Relaxed surfaces of Bi2IrO6 (P42/mnm)

Miller indices refer to the conventional cell with roughly a = 5.0 Å, c = 10.2 Å. A slab's termination, or an adsorbate's site, needn't be the most stable one. Unless it was free, the lattice is the bulk crystal's, which may come from another functional.

A (104) slab (24 Bi, 12 Ir and 72 O atoms, net moment 2.5 μB), relaxed in r2SCAN with the first 62 atoms held:
108
Lattice="5.0031 0 0 0 22.4281 0 0 0 30.3954" pbc="T T F"
O 4.099 1.382 11.435
Bi 0 5.876 11.632
O 1.597 13.214 11.747
O 3.648 21.112 11.763
O 1.147 10.084 11.857
O 4.099 17.982 11.872
Bi 2.502 2.892 11.988
O 1.597 7.386 12.184
Ir 0 22.321 12.374
O 3.406 14.828 12.564
Bi 2.502 19.322 12.761
O 0.904 4.232 12.877
O 3.856 12.13 12.892
O 1.355 1.102 12.986
O 3.406 9 13.001
Bi 0 16.338 13.117
O 0.904 20.832 13.314
Ir 2.502 13.339 13.504
O 4.099 5.846 13.694
Bi 0 10.34 13.89
O 3.648 3.148 14.021
O 1.597 17.678 14.006
O 4.099 0.018 14.131
O 1.147 14.548 14.115
Bi 2.502 7.356 14.246
O 1.597 11.85 14.443
Ir 0 4.357 14.633
O 3.406 19.292 14.823
Bi 2.502 1.358 15.02
O 0.904 8.696 15.136
O 1.355 5.566 15.245
O 3.856 16.594 15.151
O 3.406 13.464 15.26
Bi 0 20.802 15.376
O 0.904 2.868 15.573
Ir 2.502 17.803 15.762
O 4.099 10.31 15.952
Bi 0 14.804 16.149
O 3.648 7.613 16.28
O 1.597 22.142 16.265
O 4.099 4.482 16.389
O 1.147 19.012 16.374
Bi 2.502 11.82 16.505
O 1.597 16.314 16.702
Ir 0 8.821 16.892
O 3.406 1.328 17.082
Bi 2.502 5.822 17.278
O 0.904 13.16 17.394
O 3.856 21.059 17.41
O 1.355 10.03 17.503
O 3.406 17.928 17.519
Bi 0 2.838 17.634
O 0.904 7.332 17.831
Ir 2.502 22.267 18.021
O 4.099 14.775 18.211
Bi 0 19.268 18.408
O 1.597 4.178 18.524
O 3.648 12.077 18.539
O 1.147 1.048 18.633
O 4.099 8.946 18.648
Bi 2.502 16.285 18.764
O 1.597 20.778 18.961
O 0.952 3.778 7.951
O 3.228 5.464 8.174
Bi 4.974 7.847 8.785
O 1.307 17.51 8.838
Ir 2.087 4.516 9.12
O 3.013 2.788 9.22
Bi 4.926 1.912 9.419
O 0.844 6.051 9.417
O 4.098 19.096 9.357
O 1.616 8.841 9.515
O 4.286 16.22 9.902
Bi 2.524 21.006 9.894
Ir 0.186 17.9 10.17
O 0.796 3.498 10.446
O 3.525 10.316 10.468
Bi 2.534 15.234 10.546
O 3.9 7.668 10.6
O 0.954 22.266 10.614
O 2.833 4.903 10.839
O 1.413 19.459 10.763
Bi 0.037 11.813 10.963
Ir 2.532 8.906 11.251
O 1.427 16.8 11.397
O 3.928 5.36 18.998
Ir 0.031 13.254 19.145
Bi 2.538 10.347 19.433
O 3.914 2.701 19.632
O 0.331 17.257 19.556
Bi 0.032 6.926 19.849
O 1.399 14.493 19.796
O 3.456 22.322 19.781
O 1.023 11.844 19.928
O 3.297 18.663 19.949
Ir 2.687 4.26 20.226
Bi 0.022 1.154 20.501
O 1.784 5.94 20.493
O 4.117 13.319 20.881
O 1.597 3.065 21.038
O 3.345 16.109 20.978
Bi 2.424 20.248 20.977
O 0.512 19.373 21.175
Ir 4.589 17.645 21.275
O 3.809 4.651 21.557
Bi 2.473 14.314 21.61
O 0.726 16.696 22.221
O 3.454 18.383 22.444

A (104) slab (40 Bi, 20 Ir and 120 O atoms, net moment 2.3 μB), relaxed in r2SCAN with the first 62 atoms held:
180
Lattice="5.0031 0 0 0 22.4281 0 0 0 39.4304" pbc="T T F"
O 4.099 10.31 15.952
Bi 0 14.804 16.149
O 3.648 7.613 16.28
O 1.597 22.142 16.265
O 4.099 4.482 16.389
O 1.147 19.012 16.374
Bi 2.502 11.82 16.505
O 1.597 16.314 16.702
Ir 0 8.821 16.892
O 3.406 1.328 17.082
Bi 2.502 5.822 17.278
O 0.904 13.16 17.394
O 3.856 21.059 17.41
O 1.355 10.03 17.503
O 3.406 17.928 17.519
Bi 0 2.838 17.634
O 0.904 7.332 17.831
Ir 2.502 22.267 18.021
O 4.099 14.775 18.211
Bi 0 19.268 18.408
O 1.597 4.178 18.524
O 3.648 12.077 18.539
O 1.147 1.048 18.633
O 4.099 8.946 18.648
Bi 2.502 16.285 18.764
O 1.597 20.778 18.961
Ir 0 13.285 19.15
O 3.406 5.793 19.34
Bi 2.502 10.286 19.537
O 3.856 3.095 19.668
O 0.904 17.625 19.653
O 1.355 14.494 19.762
O 3.406 22.393 19.777
Bi 0 7.303 19.893
O 0.904 11.796 20.09
Ir 2.502 4.303 20.28
O 4.099 19.239 20.47
Bi 0 1.304 20.667
O 1.597 8.643 20.782
O 3.648 16.541 20.798
O 1.147 5.512 20.891
O 4.099 13.411 20.907
Bi 2.502 20.749 21.023
O 1.597 2.814 21.219
Ir 0 17.75 21.409
O 3.406 10.257 21.599
Bi 2.502 14.75 21.796
O 3.856 7.559 21.927
O 0.904 22.089 21.912
O 3.406 4.429 22.036
O 1.355 18.958 22.021
Bi 0 11.767 22.152
O 0.904 16.261 22.349
Ir 2.502 8.768 22.539
O 4.099 1.275 22.728
Bi 0 5.769 22.925
O 1.597 13.107 23.041
O 3.648 21.005 23.056
O 1.147 9.976 23.15
O 4.099 17.875 23.165
Bi 2.502 2.785 23.281
O 1.597 7.279 23.478
O 0.688 3.677 7.981
O 2.909 5.49 8.098
Bi 4.666 7.972 8.918
O 1.498 17.272 8.983
Ir 1.806 4.567 9.076
Bi 4.74 1.893 9.307
O 2.859 2.9 9.33
O 0.469 6.02 9.278
O 4.245 18.903 9.349
O 1.45 8.782 9.571
Bi 2.653 21.167 9.906
O 3.514 10.178 10.335
O 4.52 16.179 10.35
Ir 0.415 17.916 10.259
O 0.573 3.373 10.516
Bi 2.596 15.307 10.508
O 1.004 22.295 10.543
O 1.608 19.487 10.62
O 3.693 7.594 10.737
O 2.348 5.063 10.811
Bi 4.943 11.885 10.896
O 3.899 1.1 11.202
Ir 2.396 8.962 11.264
Bi 0.14 5.811 11.64
O 1.735 16.927 11.557
O 1.544 13.164 11.706
O 3.726 20.956 11.696
Bi 2.377 2.922 11.849
O 1.068 10.306 11.811
O 4.581 18.27 12.039
O 1.332 7.547 12.224
Ir 0.041 22.311 12.293
O 3.429 14.681 12.405
O 3.897 12.005 12.739
Bi 2.543 19.176 12.709
O 1.21 1.247 12.89
O 3.242 9.106 12.991
O 1.114 4.32 13.077
Bi 0.057 16.334 13.094
O 1.05 20.923 13.273
Ir 2.486 13.268 13.419
O 4.17 5.846 13.733
Bi 0.002 10.305 13.89
O 3.779 3.148 13.991
O 4.081 22.388 14.012
O 1.267 14.508 14.092
O 1.533 17.65 14.129
Bi 2.481 7.308 14.241
O 1.621 11.784 14.399
Ir 0.038 4.356 14.68
O 3.382 19.298 14.845
Bi 2.533 1.35 14.99
O 3.503 13.352 15.138
O 3.854 16.608 15.127
O 0.926 8.669 15.166
O 1.353 5.642 15.348
Bi 0.042 20.785 15.311
O 0.98 2.905 15.617
Ir 2.504 17.806 15.783
Ir 0.003 22.211 23.647
O 3.482 14.684 23.813
O 3.855 11.947 24.082
Bi 2.544 19.233 24.12
O 1.353 0.981 24.304
O 1.002 4.237 24.293
O 3.427 8.92 24.264
Bi 0.032 16.239 24.44
O 0.881 20.719 24.585
Ir 2.539 13.233 24.751
O 4.123 5.805 25.032
Bi 4.983 10.281 25.189
O 3.769 3.081 25.339
O 4.035 22.367 25.301
O 1.277 14.441 25.439
O 1.58 17.629 25.418
Bi 2.504 7.284 25.541
O 1.669 11.743 25.698
Ir 4.988 4.321 26.011
O 3.551 19.094 26.158
Bi 2.558 1.255 26.336
O 0.74 8.483 26.439
O 3.615 13.269 26.353
O 3.712 16.342 26.54
O 1.396 5.584 26.691
Bi 0.041 20.841 26.722
O 0.927 2.908 27.025
Ir 2.543 17.706 27.137
O 3.834 10.042 27.206
O 2.08 21.747 27.391
O 3.569 7.283 27.619
Bi 4.879 14.666 27.582
O 4.046 4.425 27.724
O 1.224 19.062 27.734
Bi 2.641 11.778 27.791
O 4.237 0.662 27.874
Ir 4.898 8.627 28.166
O 1.397 16.489 28.228
Bi 2.442 5.704 28.534
O 4.85 12.526 28.62
O 1.191 9.995 28.693
O 4.11 20.53 28.81
Bi 0.095 2.282 28.922
O 3.075 14.216 28.914
O 3.505 17.722 28.888
O 2.018 1.41 29.081
O 1.012 7.411 29.096
Ir 2.917 22.102 29.171
Bi 0.152 18.85 29.524
O 3.952 8.807 29.859
O 0.357 14.689 30.1
Bi 2.238 15.696 30.123
O 1.744 21.114 30.081
O 2.971 11.569 30.152
O 4 0.317 30.447
Ir 4.308 13.022 30.355
Bi 2.164 9.617 30.512
O 0.407 12.099 31.332
O 3.189 13.912 31.449
